Relaxed structures from a DFT study of the intrinsic stacking fault on (111) in a random diamond-cubic Si0.75Ge0.25 alloy

They can include metastable forms and reference structures, such as a clean host or a free molecule. Learned potentials proposed many of the starting structures, and made any amorphous part.

The alloy (36 Ge and 108 Si atoms), relaxed in r2SCAN:
144
Lattice="11.66 -6.7319 0 0 13.4638 0 1.9433 1.122 19.08" pbc="T T T"
Si 11.665 -2.3 0.345
Si 7.79 -2.249 0.331
Ge 3.915 -2.216 0.376
Si 1.934 1.121 0.38
Ge 5.82 1.135 0.384
Ge 9.679 1.137 0.4
Si 3.892 4.452 0.391
Si 7.763 4.508 0.389
Si 11.618 4.522 0.418
Si 1.947 7.84 0.431
Si 5.875 7.862 0.378
Si 9.723 7.851 0.351
Ge 11.639 -2.277 2.737
Ge 7.755 -2.206 2.729
Si 5.833 7.819 2.731
Si 1.961 1.12 2.754
Si 5.825 1.143 2.785
Si 9.698 1.141 2.797
Si 3.922 4.458 2.753
Si 7.775 4.479 2.76
Si 11.657 4.494 2.781
Ge 9.75 7.816 2.75
Si 1.917 7.87 2.771
Si 3.884 11.273 2.768
Si 5.801 -1.08 3.542
Si 9.713 -1.094 3.537
Si 11.645 2.255 3.542
Si 5.841 5.597 3.542
Ge 3.895 8.996 3.521
Si 11.694 -4.522 3.581
Si 3.888 2.238 3.564
Si 7.757 2.253 3.571
Ge 1.971 5.607 3.562
Si 9.71 5.566 3.579
Ge 7.758 8.96 3.582
Si 1.939 12.354 3.558
Ge 9.726 -1.161 5.942
Si 3.881 2.246 5.949
Si 11.647 2.255 5.912
Si 5.83 5.613 5.929
Si 1.965 12.37 5.942
Si 11.671 -4.516 5.96
Ge 5.834 -1.103 5.952
Si 7.735 2.282 5.951
Si 1.947 5.559 5.973
Si 9.683 5.624 5.959
Ge 3.924 8.992 5.979
Si 7.781 8.956 5.995
Si 7.768 -2.279 6.748
Si 3.905 4.482 6.708
Si 7.754 4.504 6.749
Ge 1.912 7.831 6.733
Si 11.683 -2.291 6.759
Si 1.953 1.125 6.756
Si 5.823 1.163 6.763
Ge 9.698 1.152 6.765
Ge 11.663 4.502 6.754
Si 5.866 7.823 6.775
Si 9.727 7.852 6.759
Si 3.871 11.256 6.777
Si 11.622 -2.269 9.138
Si 1.941 1.116 9.142
Si 5.829 1.125 9.144
Ge 3.923 4.465 9.118
Si 7.76 4.472 9.133
Si 9.733 7.868 9.145
Ge 7.763 -2.243 9.157
Si 9.704 1.138 9.182
Si 11.685 4.483 9.171
Si 5.872 7.824 9.151
Ge 1.902 7.877 9.177
Si 3.888 11.266 9.153
Si 11.667 -4.49 9.939
Si 9.725 -1.103 9.947
Si 3.887 2.211 9.921
Si 7.756 2.245 9.926
Ge 1.917 5.574 9.948
Si 7.792 8.948 9.943
Si 1.945 12.347 9.948
Si 5.811 -1.093 9.951
Si 11.613 2.275 9.982
Si 5.862 5.604 9.956
Ge 9.719 5.604 9.951
Ge 3.927 8.997 9.962
Si 11.675 -4.477 12.301
Si 5.834 -1.125 12.316
Si 9.704 -1.09 12.306
Ge 3.881 2.238 12.32
Ge 7.769 2.252 12.331
Si 11.654 2.262 12.339
Si 5.814 5.598 12.316
Si 9.722 5.587 12.347
Si 7.758 8.979 12.295
Si 1.973 12.321 12.308
Ge 1.932 5.609 12.381
Si 3.898 8.975 12.361
Ge 9.713 -3.357 13.112
Si 3.895 -0.031 13.091
Si 7.762 -0.021 13.124
Si 11.617 0.027 13.098
Si 5.82 3.392 13.14
Si 9.733 3.374 13.145
Si 3.917 6.738 13.126
Ge 7.769 6.729 13.132
Ge 11.679 6.733 13.121
Si 1.947 10.093 13.097
Si 5.839 10.099 13.077
Si 1.918 3.342 13.155
Si 1.927 10.104 15.448
Si 9.721 -3.375 15.52
Ge 3.88 0.041 15.481
Si 7.766 -0.002 15.496
Ge 11.614 -0.018 15.487
Si 1.939 3.361 15.515
Si 5.834 3.381 15.501
Si 9.682 3.365 15.503
Si 3.935 6.697 15.482
Si 7.787 6.723 15.532
Si 11.654 6.773 15.521
Ge 5.881 10.072 15.476
Ge 1.976 7.853 16.248
Si 11.657 -2.279 16.292
Si 7.812 -2.231 16.301
Si 1.921 1.145 16.316
Si 9.675 1.141 16.29
Si 5.852 1.15 16.279
Si 3.891 4.473 16.289
Si 7.768 4.495 16.296
Ge 11.648 4.502 16.3
Si 5.849 7.814 16.286
Si 9.71 7.858 16.304
Ge 3.871 11.205 16.274
Si 11.665 -2.261 18.649
Si 9.697 1.101 18.642
Si 5.804 1.155 18.637
Si 7.809 -2.255 18.658
Si 1.942 1.13 18.676
Si 3.898 4.47 18.66
Si 7.782 4.517 18.659
Si 11.644 4.527 18.701
Ge 1.962 7.83 18.687
Ge 5.846 7.848 18.686
Si 9.733 7.856 18.669
Ge 3.844 11.209 18.708

The alloy (36 Ge and 108 Si atoms), relaxed in r2SCAN:
144
Lattice="11.66 -6.7319 0 0 13.4638 0 -1.9433 1.122 19.08" pbc="T T T"
Si 9.721 -5.612 0.348
Si 7.791 -2.251 0.328
Si 0.006 4.433 0.348
Ge 3.912 -2.218 0.379
Si 1.933 1.121 0.379
Ge 5.816 1.134 0.387
Ge 9.685 1.137 0.406
Si 3.891 4.454 0.39
Si 7.761 4.512 0.394
Si 1.944 7.842 0.421
Si 5.874 7.861 0.382
Si -0.041 11.251 0.413
Ge 7.755 -2.21 2.723
Ge -0.018 4.458 2.743
Si 5.83 7.817 2.736
Ge 9.749 7.816 2.746
Si 3.881 -2.195 2.772
Si 1.961 1.121 2.752
Si 5.82 1.143 2.789
Si 9.71 1.141 2.805
Si 3.922 4.463 2.751
Si 7.774 4.486 2.766
Si 1.916 7.872 2.759
Si 0.002 11.222 2.773
Si 5.803 -1.085 3.537
Si 9.708 -1.099 3.538
Ge 3.889 8.989 3.523
Si 1.935 -1.109 3.556
Si 0.034 2.209 3.575
Si 3.882 2.246 3.565
Si 7.76 2.254 3.551
Ge 1.977 5.618 3.561
Si 5.836 5.598 3.556
Si 9.722 5.566 3.571
Si 0 8.99 3.563
Ge 7.757 8.959 3.583
Ge 9.718 -1.167 5.943
Si 1.938 -1.105 5.943
Ge 5.824 -1.149 5.943
Si 3.847 2.27 5.948
Si 7.763 2.269 5.917
Si 5.803 5.624 5.948
Si 9.75 5.624 5.948
Si 0.035 9.006 5.948
Si 0.013 2.222 5.952
Si 1.947 5.608 5.973
Si 7.779 8.945 5.997
Ge 3.884 8.964 5.982
Ge 9.717 1.156 6.722
Si 0.038 4.453 6.713
Si 3.847 11.233 6.743
Si 9.734 -5.614 6.753
Si 7.763 -2.294 6.776
Si 1.943 1.119 6.755
Ge 5.819 1.159 6.769
Si 3.878 4.498 6.754
Ge 7.779 4.509 6.757
Si 1.918 7.832 6.77
Si 5.85 7.835 6.781
Si 0.017 11.237 6.752
Si 7.729 -2.266 9.148
Si 1.944 1.115 9.141
Ge 0.034 4.459 9.119
Si 3.879 4.468 9.136
Si 1.973 7.829 9.147
Si 9.716 7.846 9.14
Si 0.009 11.261 9.139
Ge 3.871 -2.236 9.154
Si 5.819 1.139 9.185
Ge 9.681 1.154 9.17
Si 7.797 4.485 9.172
Si 5.843 7.863 9.159
Si 7.78 -4.492 9.941
Ge 9.69 -1.152 9.939
Si 0.003 2.205 9.92
Si 3.868 2.242 9.927
Si 1.975 5.604 9.949
Si 9.724 5.611 9.94
Si 3.899 8.95 9.934
Si 1.921 -1.096 9.959
Si 5.833 -1.1 9.952
Si 7.729 2.276 9.98
Ge 5.833 5.601 9.962
Ge 0.039 9.001 9.971
Si 7.791 -4.478 12.302
Si 5.815 -1.089 12.31
Ge -0.003 2.236 12.319
Ge 3.882 2.25 12.333
Si 7.769 2.262 12.338
Si 1.929 5.598 12.31
Si 9.75 5.586 12.303
Si 3.87 8.98 12.289
Si 1.946 12.338 12.322
Ge 9.706 -1.12 12.375
Si 5.837 5.585 12.354
Si 0.011 8.977 12.367
Ge 5.828 -3.357 13.11
Si 3.876 -0.021 13.13
Si 7.731 0.028 13.096
Si 1.935 3.393 13.14
Si 5.848 3.372 13.147
Si 9.72 3.362 13.099
Si 0.033 6.738 13.123
Ge 3.883 6.731 13.129
Ge 7.797 6.732 13.121
Si 1.954 10.099 13.08
Si 0.009 13.433 13.093
Si 9.695 -3.388 13.151
Si 9.7 3.373 15.449
Si 9.715 -3.37 15.512
Ge -0.006 0.042 15.482
Si 3.881 -0.002 15.502
Ge 7.727 -0.017 15.485
Si 1.949 3.381 15.501
Si 5.795 3.364 15.506
Si 0.049 6.696 15.479
Si 3.901 6.723 15.53
Si 7.769 6.772 15.521
Ge 1.996 10.071 15.476
Si 5.834 10.088 15.519
Ge 9.748 1.121 16.244
Si 9.693 -5.587 16.315
Si 7.771 -2.279 16.289
Si 3.924 -2.232 16.303
Si 5.789 1.141 16.296
Si 1.963 1.15 16.281
Si 0.003 4.473 16.289
Si 3.88 4.495 16.297
Ge 7.758 4.501 16.303
Si 1.961 7.813 16.285
Si 5.823 7.858 16.302
Ge -0.016 11.205 16.271
Si 7.779 -2.261 18.647
Si 5.81 1.103 18.65
Si 1.914 1.153 18.638
Si 9.713 -5.603 18.676
Si 3.92 -2.256 18.66
Ge 9.735 1.096 18.682
Si 0.01 4.47 18.66
Si 3.894 4.518 18.662
Si 7.753 4.527 18.704
Ge 1.958 7.849 18.684
Si 5.844 7.857 18.666
Ge -0.044 11.21 18.702

The alloy (36 Ge and 108 Si atoms), relaxed in r2SCAN:
144
Lattice="11.66 -6.7319 0 0 13.4638 0 0 -2.244 19.0807" pbc="T T T"
Si 9.721 -5.617 0.346
Si 7.787 -2.249 0.331
Ge 3.913 -2.217 0.374
Si 1.935 1.118 0.381
Ge 5.821 1.135 0.385
Ge 9.681 1.142 0.402
Si 0.008 4.434 0.354
Si 3.892 4.453 0.387
Si 7.763 4.505 0.391
Si 11.617 4.517 0.412
Si 1.944 7.841 0.422
Si 5.872 7.859 0.381
Ge 9.748 -5.655 2.743
Ge 7.749 -2.204 2.727
Si 3.926 4.463 2.748
Si 5.83 7.815 2.736
Ge 11.647 -2.271 2.75
Si 3.88 -2.193 2.766
Si 1.962 1.117 2.756
Si 5.826 1.145 2.787
Si 9.704 1.149 2.801
Si 7.776 4.477 2.762
Si 11.658 4.486 2.774
Si 1.916 7.873 2.76
Si 5.794 -1.079 3.542
Si 9.708 -1.088 3.522
Ge 3.888 8.993 3.518
Ge 7.759 -4.505 3.572
Si 1.933 -1.117 3.556
Si 0.03 2.206 3.57
Si 3.89 2.246 3.559
Si 7.759 2.253 3.579
Si 11.657 2.254 3.562
Ge 1.987 5.621 3.569
Si 5.843 5.592 3.551
Si 9.716 5.559 3.574
Si 1.93 -1.122 5.943
Ge 9.719 -1.119 5.916
Si 0.006 2.188 5.943
Si 3.876 2.262 5.941
Si 5.836 5.6 5.943
Si 0.03 9.002 5.946
Si 7.78 -4.541 5.98
Ge 5.789 -1.092 5.952
Si 7.738 2.284 5.962
Si 1.993 5.625 5.984
Si 9.714 5.59 5.956
Ge 3.894 8.977 5.976
Si 9.723 -5.641 6.749
Si 1.957 1.111 6.706
Ge 0.042 4.457 6.725
Si 5.851 7.82 6.743
Si 0.001 11.227 6.75
Ge 7.76 -2.283 6.786
Si 3.843 -2.225 6.774
Si 5.811 1.172 6.761
Ge 9.715 1.171 6.767
Si 3.91 4.488 6.757
Si 7.77 4.505 6.758
Si 1.928 7.85 6.772
Si 9.679 -5.632 9.133
Ge 1.977 1.098 9.116
Si 5.817 1.112 9.139
Si 3.931 4.466 9.141
Si 7.784 4.508 9.144
Si 11.654 4.484 9.138
Si 3.877 -2.245 9.15
Si 7.759 -2.238 9.195
Ge 11.63 -2.225 9.171
Si 9.739 1.123 9.178
Ge 5.823 7.85 9.155
Si 1.942 7.892 9.151
Ge 11.633 -4.525 9.949
Si 1.939 -1.154 9.924
Si 5.809 -1.121 9.922
Si 5.847 5.583 9.948
Si 9.721 5.61 9.935
Si 0.003 8.983 9.947
Si 3.867 8.999 9.948
Si 7.782 -4.475 9.958
Si 9.675 -1.094 9.97
Si 3.916 2.244 9.951
Ge 7.774 2.244 9.956
Ge 1.987 5.629 9.969
Si 7.761 -4.46 12.314
Ge 1.935 -1.126 12.322
Ge 5.824 -1.114 12.328
Si 9.715 -1.105 12.331
Si 3.869 2.236 12.312
Si 7.779 2.225 12.35
Si 5.814 5.613 12.299
Si 9.732 5.623 12.299
Si 0.032 8.957 12.307
Si 3.891 8.971 12.314
Ge 11.648 -4.489 12.382
Si 1.956 5.608 12.365
Si 5.819 -3.385 13.125
Si 9.674 -3.337 13.098
Si 3.877 0.03 13.137
Si 7.792 0.009 13.138
Si 1.973 3.373 13.128
Ge 5.824 3.365 13.133
Ge 9.738 3.371 13.12
Si 0.004 6.729 13.094
Si 3.896 6.735 13.08
Ge 7.771 6.74 13.118
Si 1.954 10.069 13.09
Si 11.634 -6.754 13.158
Si 11.644 0.007 15.446
Si 11.656 -6.736 15.518
Si 5.824 -3.368 15.498
Ge 9.67 -3.383 15.487
Si 3.891 0.017 15.499
Si 7.739 -0.001 15.498
Si 1.99 3.331 15.484
Si 5.843 3.357 15.532
Si 9.711 3.409 15.52
Ge 3.938 6.706 15.477
Si 7.779 6.722 15.526
Ge 1.939 10.14 15.48
Ge 0.031 4.487 16.248
Si 9.715 -5.644 16.297
Si 3.909 -2.215 16.279
Si 7.732 -2.225 16.292
Si 1.946 1.105 16.292
Si 5.825 1.127 16.294
Ge 9.702 1.135 16.295
Si 3.904 4.447 16.285
Si 7.765 4.49 16.305
Si 11.638 4.509 16.316
Ge 1.928 7.839 16.27
Si 5.867 7.865 16.303
Si 7.755 -2.264 18.645
Si 3.861 -2.212 18.637
Si 9.723 -5.627 18.657
Si 1.954 1.102 18.663
Si 5.839 1.15 18.658
Si 9.698 1.161 18.695
Ge 0.016 4.462 18.687
Ge 3.901 4.481 18.684
Si 7.786 4.487 18.669
Ge 1.9 7.842 18.702
Si 5.864 7.839 18.66
Si -0.001 11.224 18.676

The alloy (36 Ge and 108 Si atoms), relaxed in r2SCAN:
144
Lattice="11.66 -6.7319 0 0 13.4638 0 -1.9433 1.122 19.0802" pbc="T T T"
Si 7.789 -2.249 0.335
Si 9.722 -5.61 0.35
Ge 3.91 -2.218 0.384
Si 1.933 1.121 0.387
Ge 5.819 1.134 0.387
Ge 9.682 1.137 0.415
Si 0.006 4.433 0.355
Si 3.897 4.45 0.39
Si 7.761 4.51 0.398
Si 1.944 7.841 0.426
Si 5.872 7.859 0.388
Si -0.043 11.255 0.42
Ge 7.751 -2.207 2.732
Si 5.828 7.815 2.743
Ge 9.748 7.82 2.748
Si 3.875 -2.195 2.776
Si 1.96 1.12 2.763
Si 5.823 1.141 2.789
Si 9.706 1.143 2.815
Ge -0.015 4.46 2.751
Si 3.931 4.457 2.751
Si 7.773 4.484 2.771
Si 1.915 7.872 2.764
Si -0.004 11.228 2.781
Si 5.794 -1.084 3.538
Si 9.709 -1.097 3.54
Ge 1.99 5.614 3.55
Ge 3.887 8.989 3.525
Si 1.932 -1.11 3.563
Si 0.032 2.211 3.577
Si 3.889 2.239 3.564
Si 7.759 2.253 3.565
Si 5.839 5.595 3.563
Si 9.714 5.572 3.574
Si -0.003 8.994 3.558
Ge 7.755 8.96 3.576
Ge 9.719 -1.157 5.924
Si 1.926 -1.108 5.934
Ge 5.784 -1.131 5.928
Si 0.011 2.226 5.936
Si 3.882 2.241 5.93
Si 7.74 2.281 5.919
Si 2 5.579 5.939
Si 5.838 5.606 5.941
Si 9.713 5.649 5.933
Si 0.028 9.013 5.917
Ge 3.885 8.96 5.968
Si 7.775 8.958 5.97
Si 9.726 -3.419 6.733
Si 3.839 0.016 6.741
Si 1.946 3.353 6.697
Si 5.813 3.369 6.726
Ge 9.71 3.385 6.734
Ge 0.057 6.746 6.695
Si 7.771 6.726 6.741
Si 1.932 10.133 6.745
Si 5.854 10.081 6.739
Si -0.004 13.464 6.734
Ge 7.756 0.039 6.757
Si 3.903 6.691 6.758
Ge 5.843 -3.361 9.146
Si 9.718 -3.417 9.108
Si 3.874 0.004 9.123
Si 5.828 3.337 9.11
Ge 1.95 3.355 9.112
Ge 0.028 6.729 9.14
Si 3.874 6.738 9.135
Si 7.799 6.733 9.126
Si 1.959 10.136 9.126
Si 0.002 13.449 9.122
Si 7.738 0.028 9.165
Si 9.682 3.387 9.152
Ge 9.684 -1.156 9.918
Si 1.95 -1.105 9.93
Si 5.807 -1.085 9.937
Si -0.015 2.219 9.902
Si 3.91 2.223 9.91
Si 7.762 2.258 9.942
Ge 5.838 5.599 9.938
Si 9.721 5.614 9.924
Si 3.862 8.972 9.918
Si 7.804 8.951 9.935
Si 1.975 5.607 9.953
Ge -0.003 9.026 9.962
Si 7.794 -4.48 12.311
Si 5.807 -1.085 12.314
Ge -0.006 2.239 12.318
Ge 3.892 2.245 12.331
Si 7.772 2.261 12.325
Si 1.93 5.599 12.324
Si 5.842 5.585 12.35
Si 9.747 5.587 12.306
Si 3.861 8.984 12.291
Si 1.951 12.336 12.317
Ge 9.704 -1.122 12.373
Si 0.004 8.979 12.375
Ge 5.824 -3.357 13.113
Si 3.872 -0.021 13.144
Si 7.728 0.029 13.098
Si 1.939 3.389 13.139
Si 5.854 3.372 13.145
Si 9.715 3.363 13.108
Si 0.029 6.738 13.131
Ge 3.887 6.732 13.134
Ge 7.796 6.731 13.134
Si 1.948 10.101 13.09
Si 0.01 13.432 13.089
Si 9.694 -3.386 13.161
Si 9.716 -3.368 15.52
Ge -0.005 0.041 15.481
Si 3.879 -0.002 15.512
Ge 7.727 -0.017 15.487
Si 1.951 3.378 15.502
Si 5.8 3.363 15.505
Si 9.697 3.373 15.458
Si 0.046 6.696 15.487
Si 3.903 6.724 15.534
Si 7.769 6.771 15.533
Ge 1.992 10.072 15.486
Si 5.834 10.089 15.523
Si 9.697 -5.587 16.318
Si 7.772 -2.278 16.294
Si 3.924 -2.234 16.31
Si 1.964 1.149 16.288
Si 5.791 1.141 16.299
Ge 9.748 1.12 16.253
Si 0.007 4.471 16.294
Si 3.885 4.493 16.294
Ge 7.759 4.5 16.313
Si 1.962 7.811 16.288
Si 5.824 7.858 16.309
Ge -0.017 11.205 16.277
Si 1.915 1.153 18.645
Si 9.716 -5.601 18.678
Si 3.92 -2.258 18.667
Si 7.779 -2.259 18.653
Si 5.813 1.102 18.651
Ge 9.733 1.096 18.691
Si 0.013 4.469 18.666
Si 3.899 4.515 18.659
Si 7.754 4.526 18.712
Ge 1.959 7.846 18.688
Si 5.845 7.857 18.673
Ge -0.045 11.21 18.708

The alloy (36 Ge and 108 Si atoms), relaxed in r2SCAN:
144
Lattice="11.66 -6.7319 0 0 13.4638 0 0 -2.244 19.0803" pbc="T T T"
Si 7.789 -2.25 0.334
Si 9.722 -5.612 0.353
Ge 3.91 -2.219 0.38
Si 1.934 1.12 0.391
Ge 5.822 1.133 0.388
Ge 9.681 1.138 0.412
Si 0.008 4.433 0.358
Si 3.896 4.45 0.393
Si 7.762 4.507 0.398
Si 11.617 4.522 0.417
Si 1.944 7.841 0.424
Si 5.872 7.86 0.388
Ge 7.752 -2.209 2.73
Si 5.83 7.815 2.743
Ge 9.749 -5.646 2.75
Ge 11.648 -2.273 2.753
Si 3.877 -2.197 2.772
Si 1.959 1.119 2.768
Si 5.827 1.141 2.79
Si 9.705 1.143 2.813
Si 3.929 4.457 2.754
Si 7.773 4.479 2.77
Si 11.657 4.494 2.779
Si 1.916 7.87 2.761
Si 5.795 -1.085 3.536
Si 9.71 -1.097 3.532
Ge 3.886 8.989 3.519
Ge 7.757 -4.504 3.579
Si 1.933 -1.114 3.564
Si 0.029 2.213 3.584
Si 3.892 2.239 3.562
Si 7.76 2.253 3.576
Si 11.657 2.26 3.553
Ge 1.989 5.616 3.561
Si 5.841 5.594 3.559
Si 9.712 5.569 3.57
Ge 9.72 -1.158 5.912
Si 1.928 -1.112 5.934
Ge 5.785 -1.133 5.925
Si 0.006 2.23 5.944
Si 3.886 2.242 5.926
Si 7.743 2.281 5.935
Si 5.839 5.606 5.935
Si 9.711 5.647 5.928
Si 0.029 9.009 5.911
Si 7.775 -4.505 5.974
Si 1.998 5.583 5.955
Ge 3.883 8.959 5.96
Si 11.654 -6.735 6.72
Si 5.849 -3.385 6.731
Si 9.72 -3.408 6.745
Si 3.842 0.019 6.737
Si 1.951 3.35 6.692
Si 5.811 3.374 6.734
Ge 9.72 3.387 6.739
Ge 0.047 6.747 6.705
Si 7.77 6.725 6.742
Si 1.931 10.126 6.745
Ge 7.762 0.03 6.754
Si 3.911 6.694 6.756
Si 11.655 -6.776 9.099
Ge 5.828 -3.365 9.135
Si 9.683 -3.366 9.124
Si 3.883 0.003 9.117
Ge 1.975 3.34 9.101
Si 5.814 3.379 9.121
Si 3.926 6.75 9.133
Si 7.784 6.721 9.13
Si 1.942 10.106 9.13
Si 7.758 -0.015 9.16
Ge 11.627 0.027 9.156
Si 9.737 3.389 9.158
Si 7.781 -4.511 9.934
Ge 11.633 -4.52 9.913
Si 1.947 -1.116 9.895
Si 5.814 -1.099 9.917
Si 9.674 -1.142 9.944
Si 3.92 2.22 9.934
Ge 7.778 2.25 9.947
Si 5.843 5.612 9.919
Si 9.723 5.614 9.926
Si 0.003 9.025 9.947
Si 3.865 8.972 9.931
Ge 1.976 5.623 9.965
Si 7.759 -4.463 12.311
Ge 1.938 -1.121 12.315
Ge 5.823 -1.115 12.335
Si 9.712 -1.117 12.325
Si 3.873 2.232 12.313
Si 5.815 5.618 12.294
Si 9.733 5.627 12.306
Si 0.03 8.959 12.32
Si 3.888 8.964 12.315
Ge 11.649 -4.485 12.369
Si 7.782 2.226 12.357
Si 1.954 5.603 12.375
Si 5.817 -3.39 13.128
Si 9.672 -3.343 13.102
Si 3.877 0.029 13.147
Si 7.795 0.006 13.141
Si 1.974 3.368 13.133
Ge 5.826 3.367 13.136
Ge 9.737 3.374 13.137
Si -0.001 6.724 13.097
Si 3.895 6.73 13.09
Ge 7.77 6.74 13.128
Si 1.955 10.071 13.093
Si 11.637 -6.748 13.156
Si 11.64 0.006 15.449
Si 11.658 -6.732 15.518
Si 5.823 -3.368 15.502
Ge 9.671 -3.385 15.49
Si 3.891 0.016 15.508
Si 7.743 -0.002 15.501
Si 1.99 3.328 15.489
Si 5.843 3.359 15.536
Si 9.711 3.41 15.534
Ge 3.937 6.704 15.485
Si 7.777 6.723 15.534
Ge 1.94 10.144 15.484
Si 9.716 -5.643 16.299
Si 3.909 -2.214 16.287
Si 7.733 -2.225 16.294
Si 1.948 1.106 16.3
Si 5.827 1.129 16.295
Ge 9.702 1.136 16.306
Si 3.903 4.446 16.291
Ge 0.03 4.488 16.251
Si 7.765 4.492 16.314
Si 11.639 4.514 16.319
Ge 1.925 7.841 16.271
Si 5.866 7.867 16.309
Si 7.756 -2.264 18.647
Si 3.86 -2.211 18.646
Si 9.724 -5.625 18.657
Si 1.955 1.103 18.67
Si 5.841 1.15 18.66
Si 9.698 1.161 18.707
Ge 0.016 4.462 18.689
Ge 3.901 4.481 18.69
Si 7.787 4.49 18.677
Ge 1.897 7.844 18.704
Si 5.863 7.841 18.666
Si -0.001 11.23 18.68

The alloy (36 Ge and 108 Si atoms), relaxed in r2SCAN:
144
Lattice="11.66 -6.7319 0 0 13.4638 0 1.9433 1.122 19.0802" pbc="T T T"
Si 7.789 -2.25 0.331
Si 11.667 -2.298 0.356
Si 1.933 1.12 0.39
Ge 5.821 1.133 0.386
Ge 9.682 1.137 0.412
Si 3.895 4.451 0.393
Si 7.764 4.509 0.399
Si 11.618 4.524 0.419
Si 1.946 7.841 0.425
Si 5.874 7.862 0.389
Si 9.722 7.853 0.351
Ge 3.91 11.246 0.384
Ge 7.753 -2.208 2.729
Si 5.831 7.818 2.745
Ge 9.748 7.819 2.749
Ge 11.648 -2.271 2.751
Si 1.96 1.121 2.766
Si 5.826 1.141 2.787
Si 9.707 1.142 2.812
Si 3.928 4.457 2.754
Si 7.778 4.481 2.771
Si 11.658 4.497 2.782
Si 1.918 7.871 2.763
Si 3.877 11.269 2.776
Si 5.796 -1.084 3.535
Si 9.709 -1.098 3.534
Si 11.658 2.261 3.549
Ge 3.887 8.991 3.527
Si 11.688 -4.519 3.577
Si 3.891 2.238 3.564
Si 7.76 2.251 3.566
Ge 1.987 5.615 3.56
Si 5.842 5.593 3.552
Si 9.715 5.572 3.58
Ge 7.759 8.962 3.581
Si 1.933 12.354 3.567
Si 11.665 -4.504 5.935
Ge 9.719 -1.159 5.917
Ge 5.786 -1.131 5.924
Si 3.885 2.238 5.93
Si 7.742 2.278 5.922
Si 11.687 2.278 5.905
Si 5.841 5.603 5.923
Si 9.714 5.65 5.942
Si 1.926 12.356 5.938
Si 1.995 5.58 5.954
Ge 3.882 8.961 5.971
Si 7.779 8.961 5.977
Si 3.844 0.013 6.745
Ge 11.705 0.018 6.704
Si 1.944 3.345 6.69
Si 5.815 3.373 6.725
Ge 9.715 3.381 6.73
Si 3.914 6.688 6.745
Si 7.763 6.725 6.74
Si 11.658 6.738 6.738
Si 1.923 10.13 6.744
Si 5.853 10.083 6.734
Si 9.728 -3.411 6.752
Ge 7.76 0.033 6.757
Si 9.723 -3.377 9.136
Si 3.89 -0.002 9.128
Ge 1.948 3.318 9.099
Si 9.703 3.345 9.145
Si 5.841 3.362 9.112
Si 3.927 6.709 9.115
Si 7.751 6.732 9.125
Si 11.676 6.739 9.124
Si 1.902 10.127 9.125
Ge 5.862 10.124 9.136
Si 7.762 0.013 9.167
Ge 11.628 0.028 9.155
Si 11.645 -4.505 9.933
Si 5.829 -1.082 9.943
Si 9.675 -1.139 9.938
Si 3.923 2.228 9.901
Si 7.77 2.246 9.916
Ge 1.973 5.608 9.93
Si 5.839 5.592 9.929
Ge 9.715 5.605 9.935
Ge 3.857 8.966 9.938
Si 7.803 8.955 9.927
Si 1.948 12.356 9.923
Si 11.641 2.291 9.953
Si 11.674 -4.477 12.309
Si 5.833 -1.127 12.323
Si 9.695 -1.096 12.315
Ge 3.889 2.24 12.317
Ge 7.772 2.252 12.337
Si 11.659 2.265 12.331
Si 5.813 5.598 12.312
Si 9.726 5.591 12.348
Si 7.761 8.98 12.297
Si 1.972 12.32 12.304
Ge 1.941 5.615 12.38
Si 3.884 8.967 12.358
Ge 9.713 -3.358 13.131
Si 3.894 -0.03 13.093
Si 7.76 -0.021 13.14
Si 11.617 0.028 13.091
Si 5.824 3.395 13.148
Si 9.739 3.377 13.146
Si 3.921 6.738 13.14
Ge 7.768 6.729 13.134
Ge 11.682 6.734 13.133
Si 1.945 10.095 13.106
Si 5.832 10.094 13.074
Si 1.922 3.345 13.151
Si 9.72 -3.376 15.535
Ge 3.879 0.043 15.483
Si 7.766 -0.001 15.509
Ge 11.614 -0.017 15.482
Si 1.941 3.363 15.514
Si 5.836 3.381 15.509
Si 9.685 3.365 15.505
Si 3.936 6.697 15.494
Si 7.787 6.722 15.535
Si 11.654 6.772 15.532
Si 1.926 10.105 15.456
Ge 5.876 10.068 15.474
Si 11.659 -2.277 16.295
Si 7.805 -2.233 16.306
Si 1.92 1.146 16.318
Si 5.848 1.15 16.287
Si 9.677 1.141 16.295
Si 3.89 4.471 16.297
Si 7.769 4.493 16.3
Ge 11.645 4.5 16.31
Si 5.849 7.813 16.292
Ge 1.973 7.852 16.251
Si 9.707 7.856 16.311
Ge 3.869 11.205 16.275
Si 9.7 1.102 18.648
Si 5.801 1.153 18.645
Si 7.804 -2.257 18.664
Si 11.667 -2.259 18.653
Si 1.941 1.131 18.679
Si 3.897 4.468 18.668
Si 7.785 4.516 18.663
Si 11.642 4.526 18.71
Ge 1.959 7.827 18.689
Ge 5.847 7.847 18.691
Si 9.73 7.855 18.676
Ge 3.841 11.21 18.708
